Relaxed point defects in CaSrB10C4N4H6 (Cm)

Each is one defect in a periodic cell, named by the atoms that it adds and removes. Nearby atoms may have rearranged, and its site needn't be the most stable one. Unless it was free, the lattice is the bulk crystal's, which may come from another functional.

Be in place of one B atom (B39BeC16Ca4H24N16Sr4, charge +1), loosely relaxed in r2SCAN:
104
Lattice="0.3008 5.2161 -8.9637 -0.3008 5.2161 8.9637 10.2303 5.2161 -0.3074" pbc="T T T"
H 7.729 8.869 -8.521
H 2.678 6.197 -8.426
B 5.335 7.876 -7.722
B 0.279 5.201 -7.562
Ca 2.842 5.278 -6.159
Ca 7.71 8.054 -6.23
H 7.857 10.515 -5.973
H 2.9 7.881 -5.896
B 10.222 9.089 -5.685
B 10.246 11.739 -5.7
B 5.269 6.554 -5.516
B 5.156 9.201 -5.519
C 9.987 7.79 -4.953
C 10.068 10.425 -4.93
C 5.204 5.268 -4.778
C 5.092 7.872 -4.764
B 8.372 10.475 -4.836
B 3.368 7.821 -4.747
H 7.878 9.492 -4.275
H 2.916 6.782 -4.233
H 7.926 11.457 -4.225
H 2.87 8.756 -4.112
B 10.147 7.811 -3.446
B 10.295 10.407 -3.411
B 10.31 12.982 -3.429
B 5.168 5.268 -3.27
B 5.054 10.485 -3.275
B 5.235 7.878 -3.239
N 10.281 9.11 -2.687
N 5.235 6.57 -2.51
N 5.194 9.182 -2.514
N 0.133 6.497 -2.377
Sr 7.755 10.454 -1.656
Sr 2.654 2.642 -1.594
Sr 7.769 5.256 -1.573
Sr 2.717 7.794 -1.529
H 2.442 5.225 -1.173
H 7.555 7.84 -1.213
H 2.442 10.396 -1.155
H 7.525 13.073 -1.25
B 5.215 3.989 -1.03
B 5.245 6.548 -1.026
B 5.223 9.204 -1.033
B 5.21 11.764 -1.033
B 0.142 1.323 -0.883
B 0.116 3.876 -0.892
B 0.135 6.528 -0.889
B 0.113 9.091 -0.875
C 5.28 5.268 -0.282
C 5.298 7.877 -0.268
C 5.269 10.484 -0.288
C 0.16 2.598 -0.141
C 0.223 5.204 -0.139
C 0.129 7.811 -0.146
B 7.001 7.878 -0.106
C 0.219 10.42 -0.125
B 6.98 13.081 -0.14
B 1.933 5.214 -0.042
B 1.923 10.41 -0.033
H 2.387 4.224 0.54
H 2.375 6.21 0.549
H 7.434 6.902 0.526
H 7.444 8.885 0.462
H 7.425 12.105 0.476
H 2.366 9.423 0.574
B 5.142 5.268 1.22
B 5.021 7.877 1.24
B 5.148 10.486 1.21
B 0.089 2.602 1.364
B 0.02 5.209 1.382
B 0.028 7.808 1.368
N 10.133 14.328 1.815
N 5.041 3.962 1.975
N 5.015 6.572 1.974
N 5.002 9.181 1.968
N 5.033 11.786 1.969
N -0.019 1.293 2.129
N 0.054 3.906 2.103
N -0.033 6.503 2.119
H 7.615 10.127 2.13
Ca 7.253 7.715 2.892
H 7.538 10.279 2.868
Ca 2.333 5.276 2.985
H 2.565 7.892 3.047
B 9.999 11.732 3.284
B 4.821 6.546 3.445
B 4.928 9.202 3.446
B -0.047 3.892 3.559
C 9.808 7.843 4.016
C 4.656 5.265 4.18
B 3.029 7.936 4.197
C 4.751 7.88 4.196
C -0.016 5.195 4.346
H 2.581 8.966 4.729
Be 8.936 9.238 4.735
H 2.523 6.991 4.815
H 7.569 9.34 4.944
B 4.906 7.879 5.725
B -0.014 5.254 5.863
N 4.873 6.57 6.448
N 4.902 9.182 6.453
N -0.157 3.893 6.573
N -0.161 6.526 6.595
C 4.977 7.876 8.692

Be in place of one B atom (B39BeC16Ca4H24N16Sr4, atomic moments summing to 0.8 μB), loosely relaxed in r2SCAN:
104
Lattice="0.3008 5.2161 -8.9637 -0.3008 5.2161 8.9637 10.2303 5.2161 -0.3074" pbc="T T T"
H 2.726 6.205 -8.472
H 7.771 8.793 -8.526
B 5.359 7.831 -7.723
B 0.35 5.216 -7.592
Ca 2.86 5.218 -6.223
Ca 7.779 7.674 -6.059
H 7.913 10.445 -6.07
H 2.879 7.822 -5.944
B 10.359 9.099 -5.728
B 10.355 11.765 -5.729
B 5.239 6.512 -5.527
B 5.162 9.149 -5.527
C 10.094 10.434 -4.952
B 8.386 10.436 -4.93
B 3.333 7.742 -4.794
C 5.039 7.817 -4.775
H 2.886 6.687 -4.305
H 7.917 9.449 -4.341
H 7.924 11.419 -4.328
H 7.636 6.388 -4.069
H 2.823 8.653 -4.144
B 10.208 7.813 -3.456
B 10.209 13.05 -3.459
B 10.268 10.432 -3.434
B 5.128 5.215 -3.251
B 5.041 10.432 -3.282
B 5.182 7.82 -3.247
N 10.265 9.125 -2.704
N 10.276 11.739 -2.704
N 5.139 6.516 -2.51
N 5.155 9.124 -2.518
Sr 7.799 5.207 -1.733
Sr 7.726 10.429 -1.705
Sr 2.675 2.627 -1.612
Sr 2.67 7.797 -1.617
H 7.536 7.835 -1.282
H 7.531 13.012 -1.276
H 2.439 5.212 -1.209
H 2.465 10.427 -1.217
B 5.223 3.939 -1.024
B 5.224 6.491 -1.025
B 5.211 9.148 -1.033
B 5.208 11.713 -1.033
B 0.145 1.327 -0.921
B 0.115 3.887 -0.924
B 0.109 6.543 -0.924
B 0.14 9.104 -0.921
C 5.301 5.214 -0.279
C 5.305 7.821 -0.273
C 5.275 10.43 -0.292
C 5.298 13.039 -0.274
C 0.186 2.608 -0.167
C 0.223 5.216 -0.165
C 0.165 7.824 -0.167
B 7.022 7.835 -0.153
B 1.936 5.216 -0.074
C 0.261 10.432 -0.15
B 1.96 10.429 -0.089
B 7.015 13.022 -0.148
H 7.473 6.852 0.441
H 7.458 8.84 0.426
H 7.444 12.02 0.44
H 2.385 4.227 0.512
H 2.388 6.211 0.504
H 2.418 9.436 0.494
B 5.182 5.215 1.226
B 5.062 7.815 1.241
B 5.157 10.432 1.208
B 0.114 2.614 1.336
B 0.011 5.216 1.348
B 0.107 7.817 1.337
N 5.06 3.906 1.974
N 5.061 6.521 1.974
N 5.013 9.127 1.966
N 5.012 11.734 1.965
N 0.063 1.303 2.101
N 0.005 3.919 2.081
N 0.003 6.512 2.083
N 0.068 9.128 2.102
Ca 7.496 7.98 2.901
H 7.423 10.439 2.885
Ca 2.369 5.225 2.98
H 2.576 7.837 3.021
B 4.862 6.497 3.437
B 4.939 9.133 3.436
B -0.083 3.929 3.545
B -0.104 6.494 3.546
C 9.874 7.846 4.003
C 9.872 13.018 4.003
C 4.675 5.214 4.176
C 4.735 7.829 4.189
B 3.031 7.912 4.171
C 4.961 10.43 4.19
Be 6.872 10.431 4.215
C 0.163 5.217 4.345
H 2.589 8.967 4.664
H 2.514 7 4.816
H 7.332 9.255 4.887
B 4.881 7.827 5.717
B -0.042 5.216 5.827
N 4.851 6.52 6.445
N 4.845 9.128 6.455
N -0.18 3.907 6.571
N -0.179 6.525 6.573

Be in place of one B atom (B39BeC16Ca4H24N16Sr4, charge -1), loosely relaxed in r2SCAN:
104
Lattice="0.3008 5.2161 -8.9637 -0.3008 5.2161 8.9637 10.2303 5.2161 -0.3074" pbc="T T T"
H 7.788 8.784 -8.562
H 2.693 6.206 -8.417
B 5.385 7.829 -7.733
B 0.304 5.216 -7.582
Ca 2.672 5.221 -6.103
Ca 7.885 7.626 -6.093
H 7.958 10.443 -6.053
H 2.845 7.779 -5.922
B 10.311 9.096 -5.697
B 10.314 11.766 -5.698
B 5.226 6.514 -5.549
B 5.173 9.146 -5.541
B 8.437 10.436 -4.916
C 10.158 10.431 -4.945
B 3.319 7.743 -4.779
C 5.021 7.817 -4.788
H 7.962 9.448 -4.332
H 7.971 11.423 -4.322
H 2.881 6.708 -4.242
H 2.813 8.674 -4.155
H 7.609 6.373 -4.069
B 10.209 7.817 -3.459
B 10.215 13.049 -3.459
B 10.305 10.432 -3.423
B 5.108 5.216 -3.273
B 5.171 7.82 -3.26
B 5.039 10.433 -3.299
N 10.289 9.125 -2.693
N 10.294 11.738 -2.694
N 5.137 6.514 -2.524
N 5.152 9.126 -2.535
Sr 7.858 5.205 -1.761
Sr 7.765 10.427 -1.744
Sr 2.624 2.613 -1.61
Sr 2.624 7.81 -1.611
H 7.536 7.838 -1.32
H 7.533 13.009 -1.315
H 2.428 5.211 -1.221
H 2.462 10.429 -1.161
B 5.228 3.938 -1.04
B 5.228 6.493 -1.04
B 5.212 9.149 -1.05
B 5.208 11.715 -1.049
B 0.14 1.326 -0.908
B 0.115 3.885 -0.902
B 0.112 6.547 -0.903
B 0.136 9.105 -0.907
C 5.313 5.215 -0.297
C 5.315 7.823 -0.289
C 5.27 10.431 -0.311
C 5.309 13.039 -0.288
C 0.171 2.605 -0.157
C 0.223 5.216 -0.153
C 0.154 7.826 -0.156
B 7.031 7.839 -0.187
B 7.024 13.018 -0.183
B 1.93 5.216 -0.081
C 0.24 10.431 -0.139
B 1.935 10.43 -0.041
H 7.488 6.86 0.404
H 7.471 8.846 0.384
H 7.458 12.013 0.397
H 2.394 4.228 0.501
H 2.397 6.209 0.491
H 2.389 9.438 0.549
B 5.199 5.216 1.211
B 5.087 7.819 1.23
B 5.161 10.432 1.193
B 0.096 2.618 1.352
B 0.023 5.216 1.373
B 0.091 7.816 1.353
N 5.037 9.127 1.949
N 5.038 11.734 1.949
N 5.077 3.908 1.961
N 5.079 6.521 1.961
N 0.011 1.303 2.108
N 0.018 3.918 2.104
N 0.025 6.513 2.105
N 0.009 9.127 2.108
Ca 7.594 8.02 2.862
H 7.418 10.432 2.886
Ca 2.331 5.223 2.989
H 2.541 7.882 3.04
B 4.871 6.501 3.423
B 4.925 9.133 3.414
B -0.053 3.923 3.602
B -0.054 6.509 3.601
C 9.859 7.844 3.999
C 9.852 13.017 3.999
C 4.69 5.214 4.159
C 4.715 7.83 4.175
B 3.015 7.912 4.184
C 4.942 10.431 4.169
Be 6.831 10.426 4.207
C 0.203 5.216 4.337
H 2.583 8.947 4.725
H 2.501 6.982 4.801
H 7.299 9.256 4.887
B 4.868 7.829 5.703
B -0.025 5.217 5.822
N 4.846 6.521 6.428
N 4.842 9.132 6.44
N -0.162 3.907 6.576
N -0.17 6.523 6.576
